Relaxed surfaces of Cu3CrSe4 (P-43m)

Miller indices refer to the conventional cell with roughly a = 5.6 Å. A slab's termination, or an adsorbate's site, needn't be the most stable one. Unless it was free, the lattice is the bulk crystal's, which may come from another functional.

A (100) slab with O added as an adsorbate (4 Cr, 12 Cu, 1 O and 16 Se atoms, net moment 2.4 μB), relaxed in RPBE with the first 17 atoms held:
33
Lattice="8.1534 0 0 0 8.1534 0 0 0 25.8106" pbc="T T F"
Cu 4.077 0 6.209
Se 2.097 0 7.415
Se 6.056 0 7.415
Se 1.844 4.077 7.393
Se 6.31 4.077 7.393
Cr 4.077 0 8.839
Cu 2.034 2.104 8.762
Cu 6.12 2.104 8.762
Cr 0 4.077 8.76
Cu 2.034 6.049 8.762
Cu 6.12 6.049 8.762
Se 0 2.155 10.119
Se 0 5.998 10.119
Se 4.077 1.939 10.154
Se 4.077 6.214 10.154
Cu 0 4.077 11.608
Cu 4.077 0 11.703
Se 6.169 0 12.93
Se 1.983 4.077 13.106
Se 6.249 4.077 13.106
Se 2.206 0 13.426
Cu 6.128 1.918 14.339
Cu 6.128 6.235 14.339
Cr 0.002 4.077 14.431
Cu 2.189 2.207 14.573
Cu 2.189 5.946 14.573
Cr 3.163 0 15.639
Se 8.129 2.142 15.812
Se 8.129 6.011 15.812
Se 4.273 2.008 15.905
Se 4.273 6.145 15.905
O 2.057 0 16.757
Cu 8.062 4.077 17.081

A (100) slab with O added as an adsorbate (4 Cr, 12 Cu, 1 O and 16 Se atoms, net moment 2.1 μB), relaxed in RPBE with the first 17 atoms held:
33
Lattice="8.1534 0 0 0 8.1534 0 0 0 25.8106" pbc="T T F"
Cu 4.077 0 6.209
Se 2.097 0 7.415
Se 6.056 0 7.415
Se 1.844 4.077 7.393
Se 6.31 4.077 7.393
Cr 4.077 0 8.839
Cu 2.034 2.104 8.762
Cu 6.12 2.104 8.762
Cr 0 4.077 8.76
Cu 2.034 6.049 8.762
Cu 6.12 6.049 8.762
Se 0 2.155 10.119
Se 0 5.998 10.119
Se 4.077 1.939 10.154
Se 4.077 6.214 10.154
Cu 0 4.077 11.608
Cu 4.077 0 11.703
Se 5.974 4.077 12.812
Se 6.106 0 13.067
Se 2.299 0 13.367
Se 2.179 4.077 13.653
Cu 7.893 4.077 14.145
Cu 6.073 2.126 14.273
Cu 6.073 6.027 14.273
Cr 4.359 0 14.598
Cu 2.313 1.86 14.839
Cu 2.313 6.294 14.839
Se 4.452 1.778 15.985
Se 0.124 2.221 15.98
Cr 1.497 4.077 15.993
Se 0.124 5.932 15.98
Se 4.452 6.375 15.985
O 2.572 4.077 17.164

A (100) slab (4 Cr, 12 Cu and 16 Se atoms, net moment 4 μB), relaxed in RPBE with the first 17 atoms held:
32
Lattice="8.1534 0 0 0 8.1534 0 0 0 25.8106" pbc="T T F"
Cu 4.077 0 6.209
Se 2.097 0 7.415
Se 6.056 0 7.415
Se 1.844 4.077 7.393
Se 6.31 4.077 7.393
Cr 4.077 0 8.839
Cu 2.034 2.104 8.762
Cu 6.12 2.104 8.762
Cr 0 4.077 8.76
Cu 2.034 6.049 8.762
Cu 6.12 6.049 8.762
Se 0 2.155 10.119
Se 0 5.998 10.119
Se 4.077 1.939 10.154
Se 4.077 6.214 10.154
Cu 0 4.077 11.608
Cu 4.077 0 11.703
Se 2.155 0 13.193
Se 5.998 0 13.188
Se 1.937 4.077 13.155
Se 6.211 4.077 13.151
Cr 4.079 0 14.549
Cu 2.109 2.037 14.548
Cu 6.049 2.033 14.544
Cr 8.15 4.077 14.47
Cu 2.109 6.117 14.548
Cu 6.049 6.121 14.544
Se 4.08 1.842 15.917
Se 0 2.098 15.89
Se 0 6.055 15.89
Se 4.08 6.311 15.917
Cu 8.138 4.077 17.098

A (100) slab with OH added as an adsorbate (4 Cr, 12 Cu, 1 H, 1 O and 16 Se atoms, net moment 3 μB), relaxed in RPBE with the first 17 atoms held:
34
Lattice="8.1534 0 0 0 8.1534 0 0 0 25.8106" pbc="T T F"
Cu 4.077 0 6.209
Se 2.097 0 7.415
Se 6.056 0 7.415
Se 1.844 4.077 7.393
Se 6.31 4.077 7.393
Cr 4.077 0 8.839
Cu 2.034 2.104 8.762
Cu 6.12 2.104 8.762
Cr 0 4.077 8.76
Cu 2.034 6.049 8.762
Cu 6.12 6.049 8.762
Se 0 2.155 10.119
Se 0 5.998 10.119
Se 4.077 1.939 10.154
Se 4.077 6.214 10.154
Cu 0 4.077 11.608
Cu 4.077 0 11.703
Se 1.932 4.075 13.133
Se 6.22 4.075 13.135
Se 2.147 8.151 13.166
Se 6.006 8.151 13.168
Cu 2.095 2.042 14.509
Cu 6.052 2.044 14.51
Cr 0.001 4.075 14.469
Cu 2.095 6.108 14.51
Cu 6.052 6.105 14.51
Cr 4.076 8.151 14.522
Se 8.152 2.144 15.813
Se 8.152 6.004 15.815
Se 4.074 1.845 15.886
Se 4.074 6.305 15.886
Cu 0.097 4.073 17.175
O 0.366 4.067 18.977
H 7.687 4.074 19.479
